Relaxed surfaces of Zr4PbC2 (Cmcm)

Miller indices refer to the conventional cell with roughly a = 3.5 Å, b = 11.8 Å, c = 12.1 Å. A slab's termination, or an adsorbate's site, needn't be the most stable one. Unless it was free, the lattice is the bulk crystal's, which may come from another functional.

A (130) slab (16 C, 8 Pb and 32 Zr atoms), relaxed in r2SCAN:
56
Lattice="7.8085 0 0 0 12.2121 0 0 0 24.4452" pbc="T T F"
Pb 7.757 9.159 7.064
Zr 5.471 7.262 7.855
Zr 2.746 9.159 7.896
Zr 5.471 11.057 7.855
C 3.297 6.913 8.227
C 3.297 11.406 8.227
Pb 1.784 3.053 8.537
C 6.277 0.739 8.592
C 6.277 5.367 8.592
Zr 0.841 6.252 8.592
Zr 0.841 12.066 8.592
Zr 6.736 3.053 8.814
Zr 4.076 1.25 9.002
Zr 4.076 4.856 9.002
Pb 5.432 9.159 10.05
Zr 0.502 9.159 10.264
Zr 3.117 7.357 10.457
Zr 3.117 10.961 10.457
C 0.837 6.842 10.728
C 0.837 11.477 10.728
Zr 6.327 6.122 10.975
Zr 6.327 12.197 10.975
C 4.016 0.755 11.197
C 4.016 5.351 11.197
Zr 1.768 1.264 11.465
Zr 1.768 4.842 11.465
Zr 4.427 3.053 11.557
Pb 7.285 3.053 11.628
Pb 3.016 9.159 12.817
Zr 5.873 9.159 12.888
Zr 0.724 7.37 12.98
Zr 0.724 10.948 12.98
C 6.284 6.861 13.248
C 6.284 11.457 13.248
Zr 3.974 0.016 13.47
Zr 3.974 6.091 13.47
C 1.656 0.736 13.717
C 1.656 5.37 13.717
Zr 7.183 1.251 13.988
Zr 7.183 4.855 13.988
Zr 1.99 3.053 14.182
Pb 4.868 3.053 14.396
Zr 6.224 7.356 15.443
Zr 6.224 10.962 15.443
Zr 3.565 9.159 15.631
Zr 1.651 0.146 15.854
Zr 1.651 5.96 15.854
C 4.023 6.845 15.853
Pb 0.708 9.159 15.909
C 4.023 11.473 15.853
C 7.004 0.807 16.218
C 7.004 5.299 16.218
Zr 7.555 3.053 16.549
Zr 4.829 1.155 16.59
Zr 4.829 4.951 16.59
Pb 2.544 3.053 17.382

A (001) slab (4 C, 2 Pb and 8 Zr atoms), relaxed in r2SCAN with the first 5 atoms held:
14
Lattice="3.4797 0 0 1.7398 5.8077 0 0 0 25.3876" pbc="T T F"
Zr 0 0 10.553
C 1.74 1.567 11.286
Zr 3.48 2.99 11.782
Zr 1.74 1.066 13.606
Pb 1.74 4.55 13.606
Pb 3.48 1.457 7.151
Zr 3.48 4.862 7.804
Zr 1.74 2.752 9.299
C 3.48 4.222 9.873
Zr 3.48 2.951 15.416
C 1.74 1.57 15.998
Zr 1.74 5.797 16.573
C 3.48 4.171 17.342
Zr 1.74 2.847 17.908

A (023) slab (32 C, 16 Pb and 64 Zr atoms), relaxed in r2SCAN:
112
Lattice="6.9593 0 0 1.7398 21.2768 0 0 0 28.3337" pbc="T T F"
Zr 3.478 1.877 7.989
Zr 6.962 1.925 7.954
Zr 1.741 17.894 7.955
Zr 3.374 20.663 8.088
Zr 7.065 20.665 8.09
Zr 3.479 6.609 8.494
Zr 6.959 6.612 8.492
Pb 1.742 4.138 8.838
Pb 5.217 4.137 8.836
C 1.739 7.923 8.904
C 5.22 7.924 8.906
Pb 1.741 14.938 8.909
Pb 5.219 14.938 9.036
C 3.362 18.629 9.171
C 7.077 18.629 9.171
C 3.481 0.209 9.31
C 6.959 0.331 9.422
Zr 3.481 9.495 9.482
Zr 6.958 9.499 9.477
C 1.738 11.1 9.637
C 5.22 11.104 9.626
Zr 3.481 12.62 9.799
Zr 6.958 12.621 9.798
Zr 5.22 19.415 10.204
Zr 1.739 19.61 10.433
Zr 3.488 16.771 10.613
Zr 6.952 16.768 10.611
Zr 1.732 1.225 10.833
Zr 5.228 1.228 10.832
Zr 1.741 6.874 11.086
Zr 5.218 6.875 11.087
Zr 3.481 4.251 11.335
Zr 6.959 4.259 11.34
Zr 1.745 11.158 11.874
Zr 5.213 11.153 11.874
C 6.959 12.584 12.141
C 3.479 12.589 12.153
C 3.48 2.118 12.303
C 6.96 2.128 12.305
Zr 1.737 14.3 12.443
Pb 3.479 8.786 12.473
Pb 6.96 8.79 12.476
Zr 5.221 14.277 12.46
C 1.74 5.137 12.604
C 5.22 5.137 12.605
Pb 3.533 19.728 12.697
Pb 6.907 19.726 12.7
C 3.473 15.944 12.818
C 6.965 15.946 12.809
Zr 1.741 17.421 13.199
Zr 5.218 17.385 13.2
Zr 1.736 3.019 13.481
Zr 5.224 3.02 13.482
Zr 3.48 0.432 13.914
Zr 6.96 0.39 13.877
Zr 3.48 6.005 14.163
Zr 6.959 6.009 14.171
Zr 6.959 11.582 14.42
Zr 3.479 11.624 14.456
Zr 1.744 8.995 14.853
Zr 5.215 8.994 14.852
Zr 3.478 15.87 15.135
Zr 6.961 15.906 15.133
C 1.746 17.347 15.516
C 5.213 17.344 15.525
Pb 1.686 13.563 15.636
Pb 5.272 13.565 15.634
C 1.74 6.877 15.729
C 5.219 6.877 15.728
Pb 3.479 3.224 15.858
Pb 6.96 3.228 15.861
Zr 3.482 18.991 15.891
Zr 6.957 19.014 15.873
C 3.479 9.886 16.029
C 6.959 9.896 16.031
C 1.74 20.702 16.18
C 5.22 20.707 16.192
Zr 1.734 0.856 16.46
Zr 5.226 0.861 16.46
Zr 3.48 7.755 16.994
Zr 6.958 7.763 16.999
Zr 1.739 5.14 17.248
Zr 5.221 5.139 17.247
Zr 1.747 10.789 17.5
Zr 5.211 10.786 17.501
Zr 1.731 16.52 17.72
Zr 5.227 16.522 17.723
Zr 3.48 13.68 17.901
Zr 6.959 13.876 18.129
Zr 1.738 20.671 18.535
Zr 5.221 20.67 18.536
C 1.741 0.914 18.696
C 5.219 0.91 18.707
Zr 3.481 2.515 18.856
Zr 6.958 2.519 18.852
C 3.48 11.683 18.912
C 6.958 11.806 19.023
C 1.857 14.662 19.163
C 5.102 14.661 19.163
Pb 6.96 18.353 19.297
C 1.74 4.091 19.43
C 5.219 4.09 19.428
Pb 3.479 18.352 19.425
Pb 1.737 7.876 19.496
Pb 5.222 7.877 19.497
Zr 3.479 5.402 19.842
Zr 6.96 5.405 19.84
Zr 1.845 12.628 20.245
Zr 5.114 12.626 20.244
Zr 6.961 10.137 20.344
Zr 3.477 10.089 20.38
Zr 3.478 15.397 20.379

A (011) slab (12 C, 6 Pb and 24 Zr atoms), relaxed in r2SCAN with the first 18 atoms held:
42
Lattice="3.4797 0 0 0 16.8539 0 0 0 27.7494" pbc="T T F"
Pb 0 0.502 11.706
Zr 1.74 6.413 11.708
Zr 0 9.061 11.845
Zr 1.74 14.959 11.833
C 1.74 4.129 12.154
C 0 7.035 13.081
Zr 1.74 2.103 13.39
Zr 0 13.06 13.402
Zr 0 4.751 13.526
Pb 1.74 10.662 13.528
C 1.74 14.399 14.091
Zr 1.74 7.583 14.721
Zr 0 16.01 14.721
C 1.74 0.768 15.351
Pb 1.74 4.505 15.914
Zr 0 10.416 15.916
Zr 0 2.107 16.041
Zr 1.74 13.063 16.053
Zr 0 2.16 7.485
Zr 1.74 4.67 7.858
C 0 0.033 8.196
C 1.74 2.794 8.89
Zr 0 14.786 9.109
Pb 0 6.736 9.194
Zr 1.74 9.272 9.251
Zr 1.74 0.575 9.378
C 0 10.504 9.876
Zr 0 3.543 10.545
Zr 1.74 12.023 10.658
C 0 13.612 11.128
C 0 8.145 16.378
C 1.74 11.06 17.314
Zr 0 6.176 17.569
Zr 1.74 0.258 17.725
Zr 1.74 8.772 17.809
Pb 0 14.613 18.112
C 0 1.71 18.258
Zr 0 11.548 18.613
Zr 1.74 3.278 18.711
C 0 4.804 19.522
Zr 1.74 6.05 20.163
Pb 0 8.67 20.39

A (112) slab (16 C, 8 Pb and 32 Zr atoms), relaxed in r2SCAN:
56
Lattice="6.0627 0 0 1.9971 13.9133 0 0 0 26.6162" pbc="T T F"
Pb 7.368 13.585 7.418
Zr 1.139 1.892 7.715
C 6.967 9.16 7.992
C 6.012 3.363 8.545
Zr 2.12 10.723 8.604
Zr 4.642 13.139 8.624
Zr 1.923 7.698 9.09
Zr 4.171 2.196 9.235
Zr 5.623 5.425 9.187
Zr 5.166 9.139 9.171
Pb 2.805 4.986 9.542
C 2.083 1.106 9.634
C 3.032 9.251 10.251
C 6.114 7.501 10.418
Zr 0.929 2.886 10.497
Zr 2.205 13.874 10.455
Pb 6.282 11.693 10.573
C 5.068 1.829 11.242
Zr 3.561 11.222 11.464
Zr 7.311 9.031 11.744
Zr 3.054 0.583 11.907
Zr 4.102 7.496 11.853
Zr 4.483 4.033 12.016
Zr 0.934 6.015 11.985
C 3.047 13.271 12.556
Pb 1.942 3.454 13.134
Zr 5.932 1.258 13.231
C 5.067 5.873 13.326
C 2.065 7.579 13.29
Zr 7.263 12.194 13.385
Pb 5.191 9.998 13.482
C 4.085 0.181 14.061
Zr 6.199 7.437 14.632
Zr 2.65 9.419 14.601
Zr 4.078 12.869 14.709
Zr 3.031 5.956 14.763
Zr 5.884 4.421 14.872
Zr 3.571 2.23 15.152
C 2.064 11.623 15.374
Pb 0.851 1.76 16.043
Zr 6.204 10.566 16.119
C 1.019 5.951 16.198
Zr 6.925 13.491 16.161
C 4.101 4.201 16.365
C 5.049 12.346 16.982
Pb 4.328 8.466 17.074
Zr 1.967 4.313 17.445
Zr 1.51 8.027 17.43
Zr 2.961 11.256 17.381
Zr 5.209 5.755 17.526
Zr 2.49 0.314 17.993
Zr 5.012 2.729 18.012
C 7.184 10.089 18.071
C 6.229 4.292 18.624
Zr 5.993 11.56 18.901
Pb 7.824 13.781 19.198

A (023) slab (16 C, 8 Pb and 32 Zr atoms), relaxed in r2SCAN with the first 22 atoms held:
56
Lattice="3.4797 0 0 1.7398 21.2768 0 0 0 28.1122" pbc="T T F"
Zr 1.74 11.114 11.79
C 3.48 12.563 12.201
C 3.48 2.114 12.333
Pb 3.48 8.789 12.388
Zr 1.74 14.267 12.5
Pb 3.48 19.746 12.612
C 1.74 5.145 12.667
C 3.48 15.972 12.799
Zr 1.74 17.421 13.21
Zr 1.74 2.994 13.556
Zr 3.48 0.372 13.945
Zr 3.48 6.007 14.167
Zr 3.48 11.642 14.388
Zr 1.74 9.02 14.778
Zr 3.48 15.87 15.123
C 1.74 17.319 15.535
C 1.74 6.869 15.667
Pb 1.74 13.545 15.722
Zr 3.48 19.023 15.834
Pb 3.48 3.225 15.945
C 3.48 9.9 16
C 1.74 20.727 16.133
Zr 1.739 17.806 7.889
Zr 3.479 1.937 7.953
Zr 3.479 20.687 8.056
Zr 3.479 6.6 8.477
Pb 1.74 4.143 8.904
C 1.74 7.916 8.875
Pb 1.74 14.943 8.872
C 3.479 18.554 9.046
C 3.479 0.331 9.361
Zr 3.479 9.517 9.414
C 1.74 11.13 9.553
Zr 3.48 12.64 9.797
Zr 1.74 19.542 10.268
Zr 3.479 16.769 10.625
Zr 1.74 1.24 10.838
Zr 1.74 6.852 11.069
Zr 3.48 4.246 11.401
Zr 1.74 0.869 16.476
Zr 3.48 7.772 16.94
Zr 1.74 5.169 17.253
Zr 1.74 10.738 17.486
Zr 1.74 16.471 17.788
Zr 3.48 13.794 18.029
Zr 1.74 20.68 18.518
C 1.74 0.939 18.721
Zr 3.48 2.525 18.898
C 3.479 11.758 18.978
C 1.74 14.506 19.097
Pb 3.48 18.361 19.254
C 1.74 4.126 19.444
Pb 1.74 7.913 19.44
Zr 3.48 5.441 19.84
Zr 1.74 12.668 20.242
Zr 3.479 10.142 20.379

A (111) slab (32 C, 16 Pb and 64 Zr atoms), relaxed in r2SCAN:
112
Lattice="12.1255 0 0 0.9986 12.6589 0 0 0 27.8627" pbc="T T F"
Zr 13.12 12.63 7.919
Zr 3.045 5.17 8.006
Zr 9.19 5.207 8.017
Pb 1.219 2.906 8.119
Zr 10.185 11.332 8.067
Zr 4.02 11.529 8.092
Pb 7.303 3.052 8.229
C 1.974 6.922 8.422
C 8.037 6.898 8.456
Zr 1.653 9.15 8.548
Zr 7.748 9.088 8.624
C 10.209 0.365 8.97
C 3.963 0.409 9.104
Pb 10.937 8.778 9.096
Pb 4.867 8.92 9.054
C 8.425 11.294 9.258
Zr 4.57 2.557 9.39
Zr 6.167 5.936 9.393
Zr 12.224 5.938 9.382
C 2.057 11.443 9.359
Zr 10.633 2.63 9.485
C 4.078 4.923 9.972
C 10.157 4.938 10.019
Zr 8.288 0.57 10.177
Zr 2.159 0.644 10.307
Zr 2.947 6.919 10.404
Zr 9.005 6.897 10.452
Zr 6.05 11.798 10.751
Zr 12.186 11.758 10.818
Zr 2.222 4.031 11.071
Zr 8.288 4.045 11.114
Zr 9.043 10.327 11.193
Zr 2.974 10.359 11.162
C 1.007 6.061 11.391
C 7.062 6.05 11.412
Pb 6.243 2.007 11.733
Zr 6.52 8.425 11.695
Zr 12.598 8.407 11.72
Pb 12.276 2.059 11.826
C 4.093 12.191 12.108
C 10.133 12.2 12.063
Zr 5.058 5.009 12.349
Zr 11.121 5.004 12.359
C 7.108 10.52 12.533
C 1.04 10.509 12.567
Zr 9.608 1.721 12.8
Zr 3.578 1.753 12.819
Pb 3.906 8.105 12.845
Pb 9.98 8.107 12.86
C 3.048 3.986 13.287
C 9.102 3.985 13.301
Zr 2.221 12.321 13.413
Zr 8.263 12.316 13.401
Zr 1.875 5.979 13.468
Zr 7.946 5.995 13.501
Zr 5.07 10.899 13.915
Zr 11.122 10.908 13.948
Zr 1.193 3.169 14.395
Zr 7.246 3.153 14.362
Zr 1.845 9.486 14.449
Zr 7.928 9.491 14.462
C 6.09 5.162 14.562
C 12.145 5.162 14.576
Pb 5.213 1.041 15.002
Pb 11.286 1.043 15.017
Zr 11.614 7.395 15.044
Zr 5.584 7.427 15.063
C 3.025 11.298 15.296
C 9.083 11.287 15.33
Zr 4.071 4.144 15.504
Zr 10.134 4.139 15.514
C 6.058 9.607 15.8
C 12.098 9.616 15.755
Pb 2.916 7.089 16.037
Zr 2.594 0.741 16.142
Pb 8.949 7.141 16.13
Zr 8.673 0.723 16.168
C 2.06 3.087 16.472
C 8.131 3.098 16.45
Zr 6.905 5.103 16.749
Zr 1.092 11.447 16.7
Zr 7.148 11.48 16.67
Zr 0.845 5.117 16.791
Zr 4.005 10.049 17.045
Zr 10.141 10.009 17.112
Zr 6.188 2.251 17.41
Zr 12.246 2.229 17.459
Zr 0.908 8.504 17.556
Zr 6.904 8.578 17.685
C 5.036 4.21 17.843
C 11.115 4.225 17.891
Zr 4.559 6.518 18.378
Zr 2.969 3.21 18.481
Zr 9.025 3.211 18.47
Zr 10.623 6.591 18.472
C 2.009 10.364 18.504
C 7.766 10.512 18.605
Pb 10.325 0.228 18.809
Pb 4.255 0.37 18.767
C 11.23 8.739 18.759
C 4.983 8.783 18.892
Zr 7.444 0.06 19.239
Zr 2.413 12.657 19.315
C 1.093 2.226 19.441
C 7.156 2.25 19.406
Pb 7.89 6.096 19.634
Pb 1.848 6.242 19.743
Zr 6.003 3.941 19.845
Zr 12.171 10.278 19.771
Zr 6.007 10.475 19.796
Zr 12.147 3.978 19.856
Zr 3.071 9.177 19.944

A (045) slab (24 C, 12 Pb and 48 Zr atoms), relaxed in r2SCAN with the first 35 atoms held:
84
Lattice="3.4797 0 0 1.7398 37.9445 0 0 0 27.4183" pbc="T T F"
C 1.74 4.232 11.587
Pb 3.48 7.886 11.63
C 3.48 11.663 11.775
Zr 3.48 27.303 12.004
Zr 1.74 13.334 12.223
Zr 1.74 24.656 12.162
Zr 1.74 2.012 12.284
Zr 1.74 37.309 12.442
C 3.48 15.005 12.67
Pb 3.48 18.781 12.815
C 1.74 22.436 12.858
Zr 3.48 31.449 13.107
Zr 3.48 4.959 13.157
Zr 1.74 16.413 13.207
C 3.48 25.426 13.457
Pb 1.74 29.081 13.499
C 1.74 32.857 13.644
Zr 3.48 10.553 13.873
Zr 1.74 7.906 14.031
Zr 3.48 34.528 14.092
Zr 3.48 23.206 14.153
Zr 1.74 20.559 14.311
C 1.74 36.2 14.539
Pb 3.48 2.031 14.684
C 1.74 5.686 14.727
Zr 3.48 14.699 14.977
Zr 1.74 26.153 15.026
Zr 3.48 37.607 15.076
C 3.48 8.676 15.326
Pb 1.74 12.331 15.369
C 1.74 16.107 15.514
Zr 1.74 31.747 15.742
Zr 3.48 29.101 15.9
Zr 3.48 6.456 16.022
Zr 3.48 17.778 15.961
Zr 3.48 5.85 7.587
Pb 1.74 3.226 7.653
C 1.74 7.163 8.086
Zr 3.48 20.075 8.396
Zr 1.74 22.606 8.495
Zr 3.48 8.752 8.73
Pb 1.74 14.254 8.909
C 1.74 10.334 9.052
Zr 3.48 11.857 9.372
C 3.48 18.131 9.363
Zr 1.74 27.236 9.417
Pb 3.48 24.739 9.643
Zr 1.74 0.597 9.73
C 1.74 20.862 9.733
C 3.48 28.523 9.907
Zr 3.48 3.438 10.232
Zr 1.74 6.035 10.179
Zr 3.48 16.061 10.499
Zr 1.74 18.741 10.492
Zr 1.74 30.065 10.6
Pb 3.48 35.56 10.579
C 3.48 31.67 10.882
C 3.48 1.216 10.971
Zr 1.74 10.272 11.309
Zr 3.48 21.729 11.317
Zr 1.74 33.151 11.257
Zr 1.74 3.844 16.16
C 1.74 19.357 16.475
Pb 1.74 23.121 16.649
C 3.48 26.943 16.591
Zr 1.74 9.442 16.859
Zr 3.48 20.668 16.94
Zr 1.74 35.934 16.94
C 1.74 29.925 17.202
C 3.48 37.417 17.307
Zr 3.48 1.08 17.585
Pb 3.48 33.525 17.552
Zr 3.48 12.536 17.692
Zr 1.74 15.198 17.66
Zr 3.48 25.203 17.828
Zr 1.74 27.727 17.978
C 1.74 2.634 18.267
C 3.48 10.381 18.42
Zr 3.48 30.6 18.414
Pb 1.74 6.451 18.556
Zr 3.48 3.925 18.753
C 1.74 13.2 18.809
Zr 3.48 8.641 19.665
Zr 1.74 11.171 19.749

A (012) slab (16 C, 8 Pb and 32 Zr atoms), relaxed in r2SCAN with the first 18 atoms held:
56
Lattice="3.4797 0 0 0 26.2452 0 0 0 26.8016" pbc="T T F"
Pb 0 9.974 11.284
C 1.74 6.394 12.023
C 0 3.345 12.077
Pb 1.74 26.011 12.816
Zr 0 13.058 12.905
Zr 0 17.345 13.097
Zr 1.74 4.374 13.177
C 1.74 18.834 13.321
Zr 0 7.44 13.401
Zr 0 20.563 13.401
C 1.74 22.291 13.481
Zr 1.74 10.506 13.624
Zr 0 23.781 13.705
Zr 0 1.822 13.897
Pb 1.74 15.115 13.986
C 0 11.535 14.725
C 1.74 8.486 14.779
Pb 0 4.907 15.518
Zr 0 7.367 7.686
Zr 0 2.601 7.78
C 1.74 8.756 7.903
Zr 1.74 0.099 8.218
C 1.74 12.106 8.173
Zr 0 10.357 8.262
Zr 0 13.532 8.304
Pb 1.74 4.954 8.393
C 0 1.148 9.351
C 1.74 24.65 9.583
Pb 0 20.809 9.953
Zr 1.74 7.904 10.212
Zr 1.74 12.244 10.45
Zr 0 25.494 10.549
C 0 13.713 10.572
Zr 1.74 2.343 10.701
Zr 1.74 15.405 10.794
Zr 0 5.344 10.875
C 0 17.037 10.899
Zr 1.74 18.591 10.924
Zr 1.74 22.879 11.129
Zr 1.74 18.27 15.584
Zr 0 9.585 15.935
Zr 1.74 22.542 15.889
C 0 24.071 15.938
Zr 1.74 25.694 15.871
Zr 1.74 12.575 16.082
C 0 1.135 16.199
Zr 0 15.57 16.292
Zr 1.74 2.501 16.391
Zr 1.74 7.118 16.417
Pb 0 20.329 17.03
C 1.74 16.686 17.387
C 0 13.633 17.457
Zr 0 17.587 18.422
Pb 1.74 9.581 18.47
Zr 1.74 14.665 18.633
Zr 0 12.051 18.904

A (110) slab (16 C, 8 Pb and 32 Zr atoms), relaxed in r2SCAN:
56
Lattice="6.0627 0 0 0 12.2121 0 0 0 27.7214" pbc="T T F"
Zr 0.676 9.159 7.587
Zr 2.08 0.969 7.982
Zr 2.08 5.137 7.982
C 1.005 6.926 7.952
Pb 3.888 9.159 8.042
C 1.005 11.393 7.952
Pb 0.094 3.053 8.601
Zr 5.184 6.264 9.116
Zr 5.184 12.054 9.116
Zr 2.002 7.456 9.844
Zr 2.002 10.862 9.844
C 3.106 0.709 9.945
C 3.106 5.397 9.945
Zr 3.604 3.053 10.082
Zr 5.51 9.159 10.749
C 0.027 6.876 11.036
C 0.027 11.442 11.036
Zr 1.218 1.251 11.235
Zr 1.218 4.855 11.235
Pb 2.945 9.159 11.991
Zr 4.058 0.004 12.23
Zr 4.058 6.102 12.23
Pb 5.29 3.053 12.435
Zr 0.871 7.339 13.071
Zr 0.871 10.979 13.071
C 2.053 0.738 13.376
Zr 2.545 3.053 13.428
C 2.053 5.368 13.376
C 5.079 6.844 14.345
Zr 4.588 9.159 14.294
C 5.079 11.474 14.345
Zr 0.199 1.233 14.65
Zr 0.199 4.873 14.65
Pb 1.843 9.159 15.286
Zr 3.074 6.11 15.491
Zr 3.074 12.208 15.491
Pb 4.188 3.053 15.73
Zr 5.914 7.357 16.486
Zr 5.914 10.961 16.486
C 1.043 0.77 16.685
C 1.043 5.336 16.685
Zr 1.623 3.053 16.972
Zr 3.528 9.159 17.639
C 4.027 6.815 17.776
C 4.027 11.503 17.776
Zr 5.131 1.35 17.877
Zr 5.131 4.756 17.877
Zr 1.949 0.158 18.606
Zr 1.949 5.948 18.606
Pb 0.975 9.159 19.12
Pb 3.244 3.053 19.679
Zr 5.053 7.075 19.739
Zr 5.053 11.243 19.739
C 0.065 0.819 19.769
C 0.065 5.287 19.769
Zr 0.394 3.053 20.135

A (132) slab (20 C, 10 Pb and 40 Zr atoms), relaxed in r2SCAN:
70
Lattice="7.8085 0 0 -3.1566 13.2638 0 0 0 26.5758" pbc="T T F"
Zr 2.084 9.453 7.599
Pb 4.228 0.604 7.753
Zr 1.356 1.061 8.011
C 0.088 9.767 8.236
Pb 2.326 6.718 8.428
C 0.849 3.014 8.546
Zr -0.079 4.977 8.544
Zr 6.39 2.321 8.679
C 5.583 4.446 8.761
Zr -2.342 10.128 8.831
Zr 3.203 3.694 8.858
C 3.106 10.708 9.036
Zr 5.08 6.609 9.266
Zr 0.912 11.22 9.641
Zr 0.022 8.286 9.847
Zr 3.505 12.824 9.938
C 5.507 8.637 10.394
Pb -1.444 12.737 10.388
Zr 4.068 1.241 10.908
C 6.319 1.837 10.86
Zr 3.13 9.178 10.935
Zr 0.807 2.624 10.998
C 3.166 3.396 11.048
Zr 5.43 3.959 11.024
Pb -0.079 5.76 11.33
Zr 2.799 5.709 11.448
C 0.857 9.798 11.43
Zr -1.345 10.108 11.959
Zr 5.386 7.295 12.303
Pb 4.101 11.719 12.681
Zr 1.25 11.82 12.667
C 3.145 7.645 12.765
C 3.984 0.814 13.192
Zr 1.764 0.205 13.32
Zr 6.313 1.582 13.288
Zr 3.054 2.959 13.256
Zr 0.831 8.214 13.288
C 0.834 2.35 13.384
C -1.483 8.783 13.811
Zr 0.412 4.608 13.909
Pb 5.369 4.709 13.895
Zr 4.084 9.133 14.273
Zr 3.006 6.32 14.617
C 0.804 6.63 15.146
Zr -1.138 10.718 15.128
Pb 1.74 10.668 15.246
C -1.504 13.032 15.527
Zr 4.011 0.54 15.577
Zr -1.469 7.25 15.641
Zr 4.04 12.469 15.551
C 6.307 1.327 15.715
Zr 0.75 1.923 15.668
Pb 3.106 3.69 16.188
C 3.963 7.79 16.182
Zr 5.965 3.604 16.637
Zr 1.639 8.142 16.728
Zr 0.75 5.207 16.935
Zr 4.39 9.818 17.31
C 6.364 5.72 17.54
Zr 4.003 6.3 17.745
Zr -1.542 12.733 17.718
C 3.887 11.982 17.815
Zr 6.237 0.843 17.896
C 3.97 0.15 18.029
Zr 1.741 11.451 18.032
Pb -0.664 9.71 18.148
C 1.574 6.661 18.34
Zr 3.462 2.103 18.565
Pb 0.59 2.56 18.822
Zr -0.422 6.974 18.977
